Relaxed surfaces of Cu2Mn9Al5 (P4mm)

Miller indices refer to the conventional cell with roughly a = 3.9 Å, c = 14.2 Å. A slab's termination, or an adsorbate's site, needn't be the most stable one. Unless it was free, the lattice is the bulk crystal's, which may come from another functional.

A (001) slab with OH added as an adsorbate (Al20Cu8HMn36O, net moment 15.2 μB), relaxed in RPBE with the first 32 atoms held:
66
Lattice="7.745 0 0 0 7.745 0 0 0 26.6921" pbc="T T F"
Cu 1.936 0 5.996
Cu 5.809 0 5.996
Cu 0 1.936 5.996
Cu 3.873 1.936 5.996
Cu 1.936 3.873 5.996
Cu 5.809 3.873 5.996
Cu 0 5.809 5.996
Cu 3.873 5.809 5.996
Al 0 0 7.708
Al 3.873 0 7.708
Al 1.936 1.936 7.712
Al 5.809 1.936 7.712
Al 0 3.873 7.708
Al 3.873 3.873 7.708
Al 1.936 5.809 7.712
Al 5.809 5.809 7.712
Mn 1.936 0 9.455
Mn 5.809 0 9.455
Mn 0 1.936 9.455
Mn 3.873 1.936 9.455
Mn 1.936 3.873 9.455
Mn 5.809 3.873 9.455
Mn 0 5.809 9.455
Mn 3.873 5.809 9.455
Mn 0 0 11.214
Mn 3.873 0 11.214
Al 1.936 1.936 11.226
Al 5.809 1.936 11.226
Mn 0 3.873 11.214
Mn 3.873 3.873 11.214
Al 1.936 5.809 11.226
Al 5.809 5.809 11.226
Mn 5.801 0.001 12.979
Mn 3.873 1.934 12.984
Mn 7.741 1.945 12.985
Mn 1.934 3.872 12.983
Mn 5.808 3.872 12.99
Mn 0 5.801 12.979
Mn 3.872 5.808 12.991
Mn 1.945 7.742 12.985
Al 0.003 0.004 14.725
Mn 1.932 1.934 14.725
Mn 5.801 1.937 14.738
Mn 1.936 5.801 14.735
Mn 5.81 5.809 14.723
Al 3.877 0.007 14.769
Al 0.008 3.876 14.769
Al 3.856 3.858 14.763
Mn 1.916 0 16.487
Mn 5.858 0.002 16.492
Mn 0.002 1.92 16.489
Mn 3.842 1.933 16.544
Mn 5.799 3.879 16.487
Mn 3.877 5.796 16.487
Mn 0.003 5.852 16.496
Mn 1.93 3.848 16.55
Mn 7.673 3.919 18.121
Mn 3.917 7.68 18.092
Al 5.796 1.934 18.226
Mn 3.921 3.913 18.164
Al 1.94 5.798 18.234
Al 5.819 5.826 18.249
Mn 0.013 0.003 18.349
Al 1.916 1.931 18.267
O 1.137 1.236 19.793
H 1.705 0.696 20.367

A (001) slab with OH added as an adsorbate (Al20Cu8HMn36O, net moment 15.1 μB), relaxed in RPBE with the first 32 atoms held:
66
Lattice="7.745 0 0 0 7.745 0 0 0 26.6921" pbc="T T F"
Cu 1.936 0 5.996
Cu 5.809 0 5.996
Cu 0 1.936 5.996
Cu 3.873 1.936 5.996
Cu 1.936 3.873 5.996
Cu 5.809 3.873 5.996
Cu 0 5.809 5.996
Cu 3.873 5.809 5.996
Al 0 0 7.708
Al 3.873 0 7.708
Al 1.936 1.936 7.712
Al 5.809 1.936 7.712
Al 0 3.873 7.708
Al 3.873 3.873 7.708
Al 1.936 5.809 7.712
Al 5.809 5.809 7.712
Mn 1.936 0 9.455
Mn 5.809 0 9.455
Mn 0 1.936 9.455
Mn 3.873 1.936 9.455
Mn 1.936 3.873 9.455
Mn 5.809 3.873 9.455
Mn 0 5.809 9.455
Mn 3.873 5.809 9.455
Mn 0 0 11.214
Mn 3.873 0 11.214
Al 1.936 1.936 11.226
Al 5.809 1.936 11.226
Mn 0 3.873 11.214
Mn 3.873 3.873 11.214
Al 1.936 5.809 11.226
Al 5.809 5.809 11.226
Mn 1.939 0 12.984
Mn 5.808 0.001 12.986
Mn -0.001 1.936 12.984
Mn 3.873 1.936 12.984
Mn 1.939 3.873 12.984
Mn 5.808 3.872 12.986
Mn 0.001 5.809 12.982
Mn 3.873 5.809 12.989
Mn 1.935 1.936 14.731
Mn 5.809 1.936 14.735
Mn 1.938 5.809 14.731
Mn 5.811 5.809 14.721
Al 0.011 0.007 14.756
Al 3.865 0.013 14.763
Al 0.011 3.866 14.756
Al 3.865 3.859 14.763
Mn 1.931 0.018 16.527
Mn 5.822 0.002 16.484
Mn 0.017 1.936 16.521
Mn 3.849 1.936 16.542
Mn 1.931 3.854 16.527
Mn 5.822 3.87 16.484
Mn 0.005 5.809 16.491
Mn 3.875 5.809 16.477
Mn 3.921 3.927 18.129
Mn 3.921 7.69 18.129
Al 5.801 1.936 18.235
Mn 7.697 3.92 18.193
Al 1.943 5.809 18.233
Al 5.805 5.809 18.241
Mn 7.697 7.698 18.193
Al 1.936 1.936 18.304
O 1.479 1.936 20.019
H 2.131 1.936 20.735

A (001) slab with NH2 added as an adsorbate (Al20Cu8H2Mn36N, net moment 15.3 μB), relaxed in RPBE with the first 32 atoms held:
67
Lattice="7.745 0 0 0 7.745 0 0 0 26.6921" pbc="T T F"
Cu 1.936 0 5.996
Cu 5.809 0 5.996
Cu 0 1.936 5.996
Cu 3.873 1.936 5.996
Cu 1.936 3.873 5.996
Cu 5.809 3.873 5.996
Cu 0 5.809 5.996
Cu 3.873 5.809 5.996
Al 0 0 7.708
Al 3.873 0 7.708
Al 1.936 1.936 7.712
Al 5.809 1.936 7.712
Al 0 3.873 7.708
Al 3.873 3.873 7.708
Al 1.936 5.809 7.712
Al 5.809 5.809 7.712
Mn 1.936 0 9.455
Mn 5.809 0 9.455
Mn 0 1.936 9.455
Mn 3.873 1.936 9.455
Mn 1.936 3.873 9.455
Mn 5.809 3.873 9.455
Mn 0 5.809 9.455
Mn 3.873 5.809 9.455
Mn 0 0 11.214
Mn 3.873 0 11.214
Al 1.936 1.936 11.226
Al 5.809 1.936 11.226
Mn 0 3.873 11.214
Mn 3.873 3.873 11.214
Al 1.936 5.809 11.226
Al 5.809 5.809 11.226
Mn 1.947 0.003 12.983
Mn 5.8 -0.001 12.979
Mn 0.001 1.945 12.979
Mn 3.873 1.936 12.991
Mn 1.934 3.872 12.983
Mn 5.809 3.872 12.991
Mn 3.873 5.811 12.983
Mn 7.742 5.798 12.984
Mn 1.938 1.942 14.737
Mn 5.81 1.935 14.724
Mn 1.934 5.811 14.725
Mn 5.802 5.807 14.736
Al 0.006 7.739 14.718
Al 0.01 3.869 14.772
Al 3.856 3.889 14.76
Al 3.875 7.735 14.772
Mn 0.005 1.883 16.484
Mn 3.876 1.951 16.484
Mn 5.794 3.869 16.484
Mn 0.003 5.831 16.49
Mn 1.915 7.741 16.491
Mn 5.861 7.74 16.484
Mn 1.935 3.903 16.552
Mn 3.842 5.81 16.552
Mn 3.926 0.066 18.082
Mn 7.68 3.819 18.082
Al 1.935 1.942 18.226
Al 5.83 1.915 18.238
Mn 3.92 3.824 18.167
Al 5.802 5.809 18.227
Al 1.918 5.824 18.288
Mn 0.01 7.735 18.355
N 1.111 6.629 19.854
H 0.523 6.047 20.453
H 1.692 7.215 20.456
